Relaxed structures from a DFT study of interstitial H in a stack of monoclinic HfO2(001) between Ti3AlC(001) electrodes

They can include metastable forms and reference structures, such as a clean host or a free molecule. Learned potentials proposed many of the starting structures, and made any amorphous part.

A periodic cell (Al24C16HHf60O120Ti56, net moment 0.5 μB), relaxed in r2SCAN:
277
Lattice="11.465 0 0 0.1213 11.555 0 -0.1703 -0.0264 27.0617" pbc="T T T"
Al 5.265 0.034 0.01
Ti 5.619 3.119 0.007
Ti 2.596 6.071 0.039
Al 8.378 8.84 0.015
Al 11.005 0.031 0.05
Al 8.285 3.094 0.221
Al 5.437 5.791 0.207
Al 2.541 8.813 0.173
Ti 1.073 1.583 1.829
Ti 6.871 10.221 1.828
Ti 3.904 1.574 1.853
Ti 1.106 4.427 1.878
Ti 9.722 7.316 1.931
C 2.459 0.121 1.959
C 8.206 0.106 2.025
Ti 6.75 1.52 2.015
Ti 9.671 1.538 2.046
C 11.107 2.997 2.046
Ti 3.918 4.403 2.03
Ti 1.072 7.281 2.048
Ti 6.908 7.375 1.979
C 5.429 8.767 1.99
C 11.168 8.772 2.016
Ti 4.037 10.24 2.009
Ti 9.716 10.194 1.973
C 5.372 2.997 2.09
Ti 9.736 4.485 2.127
C 2.535 5.882 2.106
C 8.28 5.889 2.078
Ti 4.004 7.306 2.123
Ti 1.128 10.235 2.072
Ti 6.824 4.456 2.231
Ti 8.119 0.015 4.102
Al 5.334 0.097 4.112
Al 11.072 0.126 4.085
Ti 2.532 0.226 4.067
Al 2.498 2.991 4.128
Ti 11.23 3.043 4.143
Ti 11.077 8.69 4.115
Al 2.571 8.766 4.11
Al 8.296 8.774 4.121
Ti 5.534 8.855 4.099
Ti 5.249 2.875 4.17
Al 8.297 2.927 4.153
H 6.845 4.521 4.19
Ti 2.45 5.772 4.181
Al 5.356 5.941 4.172
Al 11.142 5.88 4.174
Ti 8.351 6.003 4.211
Ti 1.131 10.224 6.042
Ti 9.672 1.524 6.142
C 2.472 0.107 6.164
C 8.21 0.095 6.184
C 11.1 2.992 6.243
Ti 6.836 4.428 6.2
Ti 3.988 7.33 6.166
C 5.434 8.775 6.18
C 11.158 8.768 6.223
Ti 9.709 10.176 6.177
Ti 4.061 10.265 6.2
Ti 6.733 1.469 6.28
Ti 1.1 1.593 6.277
C 5.386 2.977 6.26
Ti 3.92 4.405 6.275
Ti 9.733 4.48 6.268
C 2.537 5.889 6.289
Ti 1.065 7.284 6.285
Ti 6.898 7.368 6.305
Ti 3.919 1.541 6.384
C 8.266 5.892 6.376
Ti 9.699 7.346 6.422
Ti 6.885 10.202 6.372
Ti 1.1 4.427 6.453
Al 2.562 8.878 8.027
Al 11.038 0.033 8.079
Al 8.275 2.912 8.067
Al 5.393 5.852 8.135
Al 5.3 0.063 8.345
Ti 8.282 0.173 8.294
Al 2.594 3.065 8.297
Ti 5.372 3.171 8.328
Al 11.094 5.856 8.268
Ti 5.374 8.604 8.264
Ti 11.313 8.959 8.349
Ti 2.388 11.541 8.271
Ti 11.099 2.751 8.377
Ti 2.646 6.154 8.434
Al 8.404 8.938 8.421
Ti 8.253 5.5 8.531
O 3.554 3.208 9.922
O 2.464 0.704 10.021
O 10.359 5.851 9.971
O 5.75 8.28 10.136
O 8.032 0.925 10.156
O 0.243 2.368 10.334
O 11.279 8.616 10.28
O 5.27 11.485 10.294
O 7.598 4.84 10.521
O 2.559 6.729 10.456
Hf 6.41 6.437 10.887
Hf 1.815 8.538 10.874
Hf 4.04 1.557 11.017
Hf 10.951 4.117 10.967
Hf 7.764 2.841 11.096
Hf 8.832 10.925 11.097
Hf 0.843 0.638 11.245
Hf 3.203 4.942 11.207
Hf 10.143 7.363 11.355
Hf 5.431 9.781 11.377
O 5.819 2.514 11.483
O 8.126 7.26 11.632
O 10.394 0.105 11.731
O 1.234 4.682 11.711
O 3.489 9.407 11.678
O 5.094 5.376 12.088
O 9.614 3.095 12.151
O 7.346 10.049 12.24
O 2.735 0.768 12.439
O 0.565 7.609 12.409
O 1.24 10.178 12.474
O 3.541 3.171 12.551
O 10.402 5.587 12.587
O 5.842 7.855 12.646
O 8.102 0.913 12.652
O 9.711 8.766 12.9
O 0.477 1.669 13.044
O 7.385 3.851 13.052
O 2.873 6.061 13.132
O 5.099 10.84 13.167
Hf 5.417 3.549 13.44
Hf 9.959 1.237 13.519
Hf 7.718 8.196 13.493
Hf 3.077 10.461 13.527
Hf 0.874 5.833 13.551
Hf 9.082 4.549 13.885
Hf 4.538 6.852 13.919
Hf 0.01 9.177 13.895
Hf 6.896 11.511 13.937
Hf 2.235 2.228 13.976
O 5.805 1.734 14.248
O 1.295 4.008 14.332
O 8.227 6.393 14.274
O 3.579 8.627 14.29
O 10.581 11.009 14.336
O 10.002 2.882 14.846
O 5.461 5.157 14.828
O 0.917 7.471 14.944
O 7.796 9.808 14.872
O 3.106 0.514 14.972
O 8.476 0.804 15.196
O 3.899 3.114 15.171
O 10.822 5.424 15.18
O 6.269 7.743 15.201
O 1.658 10.036 15.166
O 8.072 4.263 15.716
O 10.356 8.821 15.671
O 1.148 1.906 15.776
O 3.575 6.574 15.813
O 5.912 11.219 15.806
Hf 4.785 1.426 16.136
Hf 0.235 3.739 16.135
Hf 7.15 6.063 16.129
Hf 9.486 10.665 16.124
Hf 2.582 8.343 16.152
Hf 8.539 2.446 16.528
Hf 3.98 4.727 16.55
Hf 1.641 0.102 16.586
Hf 10.89 7.053 16.552
Hf 6.322 9.37 16.56
O 6.528 2.173 16.889
O 1.972 4.472 16.906
O 4.313 9.113 16.905
O 8.88 6.716 16.962
O 11.221 11.313 16.954
O 10.421 2.707 17.474
O 5.878 5.033 17.505
O 1.318 7.321 17.54
O 8.221 9.643 17.52
O 3.544 0.396 17.553
O 8.826 0.559 17.777
O 4.257 2.854 17.773
O 11.175 5.181 17.803
O 6.617 7.492 17.808
O 2.057 9.784 17.83
O 1.268 1.106 18.409
O 8.166 3.497 18.351
O 3.625 5.686 18.443
O 10.517 8.119 18.36
O 5.954 10.339 18.425
Hf 10.717 0.827 18.745
Hf 6.162 3.156 18.731
Hf 1.611 5.448 18.769
Hf 8.509 7.782 18.781
Hf 3.953 10.074 18.788
Hf 3.013 1.814 19.186
Hf 9.887 4.18 19.161
Hf 5.355 6.469 19.193
Hf 0.779 8.756 19.204
Hf 7.695 11.084 19.176
O 6.637 1.342 19.527
O 2.007 3.58 19.505
O 4.353 8.232 19.541
O 11.364 10.588 19.618
O 9.062 6.032 19.674
O 10.771 2.498 20.042
O 1.676 7.079 20.138
O 3.905 0.134 20.152
O 6.281 4.774 20.161
O 8.587 9.406 20.157
O 4.695 2.738 20.346
O 9.259 0.405 20.368
O 0.144 5.026 20.449
O 7.026 7.352 20.416
O 2.468 9.642 20.537
O 8.795 3.849 20.951
O 11.151 8.413 21.012
O 6.654 10.805 21.01
O 1.97 1.481 21.076
O 4.372 6.176 21.062
Hf 5.539 1.009 21.337
Hf 1.008 3.304 21.341
Hf 7.927 5.657 21.441
Hf 3.407 7.944 21.438
Hf 10.298 10.286 21.404
Hf 9.244 2.046 21.72
Hf 4.86 4.324 21.796
Hf 0.237 6.639 21.824
Hf 7.111 8.995 21.831
Hf 2.475 11.225 21.923
O 2.807 3.951 22.113
O 7.286 1.637 22.224
O 5.098 8.736 22.207
O 0.519 10.896 22.379
O 11.138 2.279 22.513
O 9.735 5.961 22.504
O 2.109 6.859 22.672
O 4.248 0.033 22.783
O 6.686 4.638 22.833
O 9.072 9.223 22.765
O 9.565 0.228 22.942
O 5.036 2.454 22.891
O 7.431 7.194 22.971
O 0.545 4.725 23.13
O 2.849 9.339 23.29
O 8.862 3.142 23.574
O 11.327 7.76 23.613
O 4.436 5.31 23.667
O 6.785 10.075 23.674
O 1.944 0.712 23.867
Hf 2.487 4.877 23.926
Hf -0.062 0.845 23.973
Hf 6.978 2.537 24.086
Hf 9.316 7.372 24.06
Hf 4.804 9.788 24.112
Hf 3.778 1.588 24.324
Hf 10.314 4.293 24.281
Hf 6.136 6.178 24.429
Hf 8.651 10.669 24.376
Hf 1.617 8.145 24.499
O 5.334 7.979 24.871
O 7.619 0.811 24.959
O 2.651 3.205 25.02
O 8.165 5.972 25.022
O 11.136 2.594 25.056
O 2.247 6.395 25.176
O 5.354 2.385 25.306
O 10.569 11.233 25.311
O 9.044 8.856 25.417
O 4.301 11.454 25.411
Al 2.405 3.033 26.947
Al 10.886 5.813 26.949
Ti 5.168 8.49 26.907
Ti 2.522 11.435 26.927
Ti 7.91 0.373 26.988
Ti 10.868 3.019 26.961
Ti 7.985 5.683 26.988
Ti 11.032 8.719 26.976

A periodic cell (Al24C16HHf60O120Ti56, net moment 0.3 μB), relaxed in r2SCAN:
277
Lattice="11.465 0 0 0.1213 11.555 0 -0.1703 -0.0264 27.0617" pbc="T T T"
Al 5.27 0.038 0.007
Al 11.012 0.042 0.049
Ti 5.627 3.121 0
Ti 2.597 6.079 0.039
Al 8.378 8.836 0.006
Al 8.291 3.093 0.226
Al 5.439 5.793 0.209
Al 2.546 8.815 0.176
Ti 1.084 1.594 1.826
Ti 6.875 10.222 1.821
Ti 3.912 1.579 1.854
Ti 1.111 4.434 1.88
Ti 9.723 7.318 1.925
Ti 9.717 10.195 1.94
C 2.464 0.125 1.96
C 8.212 0.108 2.025
Ti 6.757 1.521 2.015
C 11.111 3.002 2.048
Ti 3.927 4.41 2.032
Ti 6.906 7.369 1.973
C 5.432 8.768 1.989
C 11.168 8.779 2.015
Ti 4.043 10.246 2.01
Ti 9.675 1.543 2.054
C 5.38 3 2.09
Ti 9.738 4.487 2.129
C 2.539 5.888 2.106
C 8.281 5.889 2.075
Ti 1.071 7.289 2.051
Ti 4.007 7.309 2.131
Ti 1.129 10.242 2.072
Ti 6.831 4.455 2.229
Ti 8.108 0.024 4.104
Al 5.337 0.109 4.116
Ti 2.541 0.228 4.068
Al 11.124 0.183 4.085
Al 2.513 2.997 4.13
Ti 11.233 3.057 4.145
Al 8.246 8.715 4.128
Ti 11.079 8.685 4.115
Al 2.573 8.769 4.111
Ti 5.531 8.859 4.101
H 9.617 10.092 4.142
Ti 5.287 2.906 4.176
Al 8.255 2.977 4.162
Ti 2.461 5.778 4.181
Al 5.408 5.893 4.178
Al 11.145 5.883 4.176
Ti 8.343 5.979 4.214
Ti 1.131 10.231 6.044
Ti 9.677 1.526 6.138
C 2.476 0.111 6.165
C 8.214 0.096 6.188
C 11.104 2.996 6.245
Ti 6.841 4.43 6.198
Ti 3.992 7.331 6.161
C 5.437 8.775 6.183
C 11.161 8.771 6.224
Ti 9.706 10.171 6.202
Ti 4.063 10.268 6.201
Ti 6.742 1.474 6.287
Ti 1.11 1.603 6.281
C 5.395 2.981 6.275
Ti 3.927 4.408 6.281
Ti 9.734 4.481 6.271
C 2.542 5.893 6.29
Ti 1.069 7.291 6.285
Ti 6.902 7.369 6.315
Ti 3.926 1.544 6.386
C 8.267 5.891 6.386
Ti 9.704 7.345 6.428
Ti 6.883 10.207 6.385
Ti 1.104 4.432 6.452
Al 2.566 8.879 8.026
Al 11.043 0.038 8.082
Al 8.279 2.917 8.068
Al 5.401 5.857 8.131
Ti 8.288 0.177 8.296
Al 2.59 3.063 8.296
Al 11.1 5.861 8.269
Ti 5.372 8.608 8.266
Ti 11.318 8.961 8.347
Ti 2.391 11.543 8.271
Al 5.304 0.066 8.351
Ti 11.102 2.751 8.377
Ti 5.351 3.183 8.353
Ti 2.651 6.155 8.435
Al 8.409 8.939 8.442
Ti 8.284 5.508 8.549
O 3.566 3.205 9.916
O 2.461 0.708 10.021
O 10.322 5.849 9.96
O 5.746 8.275 10.137
O 8.028 0.916 10.16
O 0.24 2.372 10.337
O 11.286 8.606 10.274
O 5.268 11.479 10.298
O 7.589 4.825 10.528
O 2.564 6.729 10.456
Hf 6.41 6.431 10.887
Hf 1.816 8.536 10.875
Hf 4.039 1.551 11.02
Hf 10.94 4.12 10.963
Hf 7.764 2.831 11.104
Hf 8.831 10.917 11.102
Hf 0.839 0.639 11.243
Hf 3.198 4.939 11.207
Hf 10.135 7.367 11.351
Hf 5.428 9.775 11.381
O 5.816 2.511 11.486
O 8.12 7.249 11.641
O 10.391 0.106 11.732
O 1.225 4.687 11.704
O 3.486 9.406 11.68
O 5.09 5.374 12.088
O 9.614 3.094 12.154
O 7.341 10.048 12.244
O 2.731 0.766 12.44
O 0.558 7.609 12.408
O 3.535 3.169 12.548
O 1.237 10.176 12.473
O 10.396 5.589 12.582
O 5.838 7.854 12.647
O 8.098 0.914 12.654
O 9.704 8.774 12.89
O 0.474 1.666 13.045
O 7.382 3.843 13.058
O 2.868 6.059 13.13
O 5.095 10.839 13.168
Hf 5.412 3.548 13.44
Hf 9.956 1.236 13.52
Hf 0.868 5.833 13.548
Hf 7.713 8.194 13.495
Hf 3.072 10.461 13.527
Hf 9.078 4.549 13.885
Hf 4.533 6.85 13.918
Hf 11.471 9.177 13.893
Hf 6.892 11.51 13.938
Hf 2.231 2.227 13.975
O 5.798 1.732 14.248
O 1.289 4.007 14.328
O 8.224 6.393 14.277
O 3.574 8.626 14.289
O 10.577 11.009 14.336
O 9.998 2.882 14.846
O 5.458 5.157 14.828
O 0.912 7.471 14.942
O 7.792 9.808 14.873
O 3.101 0.513 14.972
O 8.472 0.803 15.197
O 3.894 3.115 15.17
O 10.818 5.424 15.177
O 6.265 7.742 15.2
O 1.653 10.036 15.165
O 8.069 4.264 15.717
O 10.349 8.819 15.666
O 1.143 1.906 15.776
O 3.57 6.574 15.812
O 5.908 11.219 15.807
Hf 4.78 1.426 16.136
Hf 0.231 3.739 16.134
Hf 7.147 6.063 16.13
Hf 9.481 10.664 16.123
Hf 2.577 8.343 16.151
Hf 8.534 2.446 16.528
Hf 3.976 4.727 16.549
Hf 1.637 0.102 16.586
Hf 10.885 7.053 16.55
Hf 6.317 9.37 16.559
O 6.523 2.174 16.888
O 1.968 4.472 16.905
O 4.308 9.113 16.904
O 8.876 6.716 16.962
O 11.217 11.312 16.953
O 10.417 2.707 17.473
O 5.874 5.033 17.505
O 1.314 7.322 17.538
O 8.217 9.644 17.519
O 3.54 0.396 17.553
O 8.822 0.56 17.777
O 4.252 2.854 17.772
O 11.171 5.181 17.802
O 6.613 7.493 17.807
O 2.053 9.784 17.829
O 1.264 1.107 18.408
O 8.162 3.497 18.351
O 3.62 5.687 18.442
O 10.512 8.122 18.357
O 5.949 10.339 18.424
Hf 10.712 0.829 18.744
Hf 6.157 3.157 18.73
Hf 1.607 5.449 18.768
Hf 8.505 7.784 18.779
Hf 3.949 10.075 18.787
Hf 3.008 1.815 19.186
Hf 9.883 4.181 19.16
Hf 5.351 6.47 19.191
Hf 0.774 8.757 19.203
Hf 7.69 11.085 19.175
O 6.632 1.342 19.525
O 2.003 3.581 19.505
O 4.348 8.233 19.54
O 11.361 10.59 19.618
O 9.058 6.033 19.673
O 10.766 2.499 20.041
O 1.672 7.08 20.137
O 3.9 0.136 20.151
O 6.277 4.776 20.16
O 8.582 9.407 20.155
O 4.69 2.739 20.346
O 9.255 0.406 20.366
O 0.14 5.027 20.448
O 7.022 7.353 20.415
O 2.463 9.643 20.537
O 8.791 3.851 20.949
O 11.146 8.414 21.009
O 6.649 10.806 21.008
O 1.966 1.483 21.076
O 4.367 6.177 21.061
Hf 5.534 1.011 21.336
Hf 1.004 3.306 21.341
Hf 7.923 5.659 21.439
Hf 3.402 7.945 21.437
Hf 10.294 10.288 21.402
Hf 9.24 2.047 21.718
Hf 4.856 4.327 21.794
Hf 0.234 6.641 21.823
Hf 7.105 8.997 21.829
Hf 2.469 11.226 21.922
O 2.802 3.954 22.112
O 7.281 1.64 22.222
O 5.092 8.737 22.207
O 0.514 10.897 22.38
O 11.134 2.282 22.512
O 9.731 5.964 22.501
O 2.105 6.86 22.672
O 4.243 0.035 22.783
O 6.682 4.64 22.831
O 9.066 9.226 22.76
O 9.561 0.23 22.939
O 5.031 2.457 22.891
O 7.427 7.196 22.97
O 0.54 4.728 23.132
O 2.845 9.341 23.291
O 8.858 3.144 23.573
O 11.323 7.763 23.61
O 4.433 5.313 23.667
O 6.778 10.08 23.671
O 1.938 0.715 23.867
Hf 2.483 4.88 23.926
Hf -0.068 0.85 23.971
Hf 6.972 2.543 24.083
Hf 9.313 7.378 24.053
Hf 4.799 9.788 24.111
Hf 3.773 1.588 24.322
Hf 10.306 4.298 24.283
Hf 6.137 6.176 24.428
Hf 8.642 10.674 24.37
Hf 1.613 8.147 24.501
O 5.334 7.981 24.87
O 7.617 0.818 24.956
O 2.651 3.208 25.02
O 8.175 5.965 25.012
O 11.133 2.601 25.056
O 2.243 6.397 25.177
O 5.352 2.376 25.307
O 10.556 11.247 25.315
O 9.034 8.861 25.408
O 4.295 11.456 25.411
Al 2.411 3.039 26.947
Ti 5.168 8.493 26.905
Ti 2.525 11.437 26.929
Ti 7.918 0.372 26.983
Ti 10.872 3.024 26.963
Ti 7.993 5.68 26.977
Al 10.89 5.819 26.951
Ti 11.041 8.731 26.975

A periodic cell (Al24C16HHf60O120Ti56, net moment 0.1 μB), relaxed in r2SCAN:
277
Lattice="11.465 0 0 0.1213 11.555 0 -0.1703 -0.0264 27.0617" pbc="T T T"
Al 5.268 0.039 0.007
Ti 5.624 3.122 0.001
Ti 2.597 6.079 0.04
Al 8.384 8.849 0.008
Al 11.01 0.041 0.051
Al 8.288 3.099 0.226
Al 5.437 5.794 0.205
Al 2.549 8.815 0.175
Ti 1.08 1.593 1.832
Ti 6.873 10.232 1.821
Ti 3.913 1.575 1.855
Ti 1.104 4.437 1.88
Ti 9.732 7.319 1.924
Ti 6.915 7.383 1.944
C 2.464 0.125 1.96
C 8.21 0.115 2.025
Ti 6.758 1.534 2.016
C 11.107 3.005 2.047
Ti 3.916 4.401 2.022
C 5.434 8.77 1.986
C 11.173 8.78 2.014
Ti 4.043 10.241 2.009
Ti 9.719 10.201 1.962
Ti 9.674 1.546 2.053
C 5.377 3.003 2.091
Ti 9.729 4.49 2.132
C 2.539 5.886 2.107
C 8.28 5.897 2.075
Ti 1.08 7.29 2.052
Ti 4.016 7.302 2.132
Ti 1.131 10.242 2.071
Ti 6.822 4.467 2.231
Ti 8.118 0.034 4.104
Al 5.336 0.108 4.114
Al 11.074 0.132 4.087
Ti 2.532 0.226 4.067
Al 2.507 2.994 4.13
Ti 11.227 3.046 4.145
Ti 11.087 8.694 4.114
Al 2.579 8.77 4.11
Al 8.354 8.834 4.112
Ti 5.542 8.862 4.098
Ti 5.279 2.902 4.178
Al 8.253 2.985 4.163
Ti 2.454 5.773 4.182
Al 5.356 5.84 4.18
Al 11.141 5.883 4.175
Ti 8.339 5.996 4.215
H 6.985 7.469 4.193
Ti 1.134 10.23 6.043
Ti 9.674 1.53 6.139
C 2.478 0.11 6.164
C 8.215 0.102 6.189
C 11.102 2.997 6.245
Ti 6.835 4.438 6.197
Ti 3.999 7.327 6.16
C 5.444 8.775 6.181
C 11.164 8.773 6.222
Ti 9.709 10.177 6.191
Ti 4.066 10.263 6.198
Ti 6.741 1.481 6.287
Ti 1.105 1.598 6.277
C 5.392 2.983 6.277
Ti 3.919 4.401 6.29
Ti 9.73 4.483 6.27
C 2.542 5.892 6.29
Ti 1.075 7.292 6.282
Ti 6.913 7.38 6.33
Ti 3.927 1.541 6.388
C 8.269 5.894 6.388
Ti 9.711 7.348 6.428
Ti 6.886 10.215 6.386
Ti 1.1 4.433 6.452
Al 2.57 8.878 8.025
Al 11.042 0.038 8.079
Al 8.278 2.923 8.069
Al 5.404 5.859 8.133
Ti 8.285 0.182 8.299
Al 2.584 3.058 8.298
Al 11.102 5.863 8.269
Ti 5.378 8.608 8.265
Ti 11.324 8.96 8.347
Ti 2.391 11.541 8.271
Al 5.302 0.065 8.351
Ti 11.1 2.752 8.379
Ti 5.346 3.187 8.356
Ti 2.654 6.156 8.434
Al 8.412 8.94 8.444
Ti 8.287 5.517 8.55
O 3.564 3.204 9.916
O 2.46 0.709 10.02
O 10.32 5.848 9.96
O 5.744 8.27 10.138
O 8.025 0.912 10.163
O 0.24 2.371 10.338
O 11.285 8.607 10.272
O 5.266 11.478 10.298
O 7.587 4.82 10.529
O 2.565 6.727 10.456
Hf 6.411 6.428 10.889
Hf 1.815 8.534 10.874
Hf 4.039 1.549 11.02
Hf 10.939 4.119 10.963
Hf 7.764 2.827 11.105
Hf 8.832 10.911 11.101
Hf 0.839 0.638 11.243
Hf 3.198 4.937 11.208
Hf 10.134 7.367 11.35
Hf 5.428 9.772 11.38
O 5.815 2.509 11.486
O 8.119 7.244 11.645
O 10.391 0.104 11.73
O 1.224 4.686 11.703
O 3.486 9.404 11.679
O 5.089 5.371 12.089
O 9.613 3.092 12.155
O 7.34 10.045 12.243
O 2.731 0.764 12.439
O 0.557 7.607 12.407
O 3.534 3.168 12.548
O 1.237 10.175 12.473
O 10.395 5.587 12.582
O 5.837 7.853 12.648
O 8.098 0.912 12.655
O 9.704 8.775 12.888
O 0.474 1.664 13.045
O 7.382 3.84 13.059
O 2.867 6.057 13.13
O 5.095 10.837 13.168
Hf 5.411 3.546 13.441
Hf 9.956 1.235 13.52
Hf 0.867 5.832 13.548
Hf 7.712 8.193 13.495
Hf 3.072 10.459 13.527
Hf 9.078 4.548 13.886
Hf 4.533 6.848 13.919
Hf 11.471 9.175 13.892
Hf 6.892 11.508 13.937
Hf 2.23 2.225 13.975
O 5.798 1.73 14.247
O 1.289 4.005 14.328
O 8.224 6.392 14.278
O 3.573 8.624 14.289
O 10.577 11.007 14.336
O 9.998 2.88 14.847
O 5.458 5.155 14.829
O 0.912 7.469 14.941
O 7.792 9.807 14.873
O 3.101 0.511 14.972
O 8.472 0.802 15.197
O 3.894 3.113 15.17
O 10.818 5.423 15.177
O 6.265 7.741 15.201
O 1.653 10.035 15.165
O 8.07 4.263 15.718
O 10.349 8.818 15.665
O 1.144 1.905 15.776
O 3.571 6.573 15.812
O 5.909 11.218 15.807
Hf 4.78 1.425 16.135
Hf 0.231 3.738 16.134
Hf 7.147 6.062 16.13
Hf 9.482 10.663 16.123
Hf 2.577 8.342 16.151
Hf 8.535 2.444 16.528
Hf 3.976 4.726 16.549
Hf 1.637 0.101 16.586
Hf 10.885 7.052 16.55
Hf 6.318 9.369 16.56
O 6.524 2.173 16.887
O 1.968 4.472 16.904
O 4.308 9.112 16.904
O 8.876 6.715 16.962
O 11.217 11.311 16.953
O 10.418 2.706 17.473
O 5.874 5.032 17.505
O 1.314 7.32 17.538
O 8.217 9.643 17.52
O 3.54 0.395 17.553
O 8.822 0.559 17.777
O 4.253 2.853 17.772
O 11.171 5.18 17.802
O 6.613 7.491 17.807
O 2.053 9.783 17.829
O 1.265 1.105 18.408
O 8.162 3.496 18.351
O 3.621 5.686 18.442
O 10.513 8.121 18.357
O 5.95 10.337 18.425
Hf 10.713 0.828 18.744
Hf 6.158 3.156 18.73
Hf 1.607 5.448 18.767
Hf 8.505 7.783 18.779
Hf 3.949 10.074 18.787
Hf 3.009 1.814 19.185
Hf 9.883 4.18 19.16
Hf 5.351 6.469 19.191
Hf 0.775 8.756 19.203
Hf 7.691 11.084 19.175
O 6.632 1.342 19.525
O 2.003 3.58 19.504
O 4.348 8.232 19.539
O 11.361 10.589 19.617
O 9.059 6.032 19.673
O 10.767 2.498 20.042
O 1.673 7.08 20.137
O 3.901 0.135 20.151
O 6.277 4.775 20.16
O 8.583 9.406 20.155
O 4.691 2.739 20.346
O 9.256 0.405 20.367
O 0.141 5.026 20.447
O 7.023 7.353 20.414
O 2.464 9.643 20.536
O 8.792 3.851 20.95
O 11.147 8.413 21.01
O 6.65 10.806 21.009
O 1.967 1.482 21.076
O 4.369 6.177 21.061
Hf 5.536 1.011 21.335
Hf 1.005 3.306 21.341
Hf 7.924 5.659 21.438
Hf 3.403 7.945 21.437
Hf 10.295 10.287 21.402
Hf 9.241 2.047 21.719
Hf 4.856 4.326 21.794
Hf 0.235 6.64 21.823
Hf 7.107 8.997 21.829
Hf 2.471 11.226 21.922
O 2.803 3.954 22.111
O 7.283 1.64 22.222
O 5.094 8.737 22.206
O 0.515 10.897 22.379
O 11.135 2.282 22.513
O 9.732 5.964 22.502
O 2.106 6.86 22.671
O 4.244 0.035 22.782
O 6.683 4.64 22.831
O 9.068 9.226 22.762
O 9.562 0.23 22.94
O 5.032 2.456 22.89
O 7.429 7.196 22.968
O 0.542 4.727 23.13
O 2.847 9.34 23.29
O 8.859 3.144 23.573
O 11.325 7.763 23.611
O 4.433 5.311 23.666
O 6.781 10.08 23.671
O 1.94 0.713 23.867
Hf 2.484 4.878 23.926
Hf -0.066 0.848 23.972
Hf 6.973 2.542 24.084
Hf 9.314 7.378 24.054
Hf 4.801 9.789 24.11
Hf 3.774 1.588 24.322
Hf 10.31 4.295 24.281
Hf 6.135 6.177 24.425
Hf 8.646 10.674 24.373
Hf 1.615 8.146 24.499
O 5.336 7.983 24.869
O 7.617 0.817 24.958
O 2.649 3.205 25.019
O 8.167 5.975 25.017
O 11.134 2.598 25.057
O 2.242 6.395 25.176
O 5.352 2.38 25.306
O 10.561 11.244 25.314
O 9.04 8.862 25.41
O 4.297 11.456 25.41
Al 2.406 3.035 26.947
Al 10.888 5.819 26.949
Ti 5.17 8.493 26.903
Ti 2.524 11.437 26.928
Ti 7.915 0.379 26.985
Ti 10.869 3.026 26.962
Ti 7.991 5.685 26.978
Ti 11.043 8.729 26.975
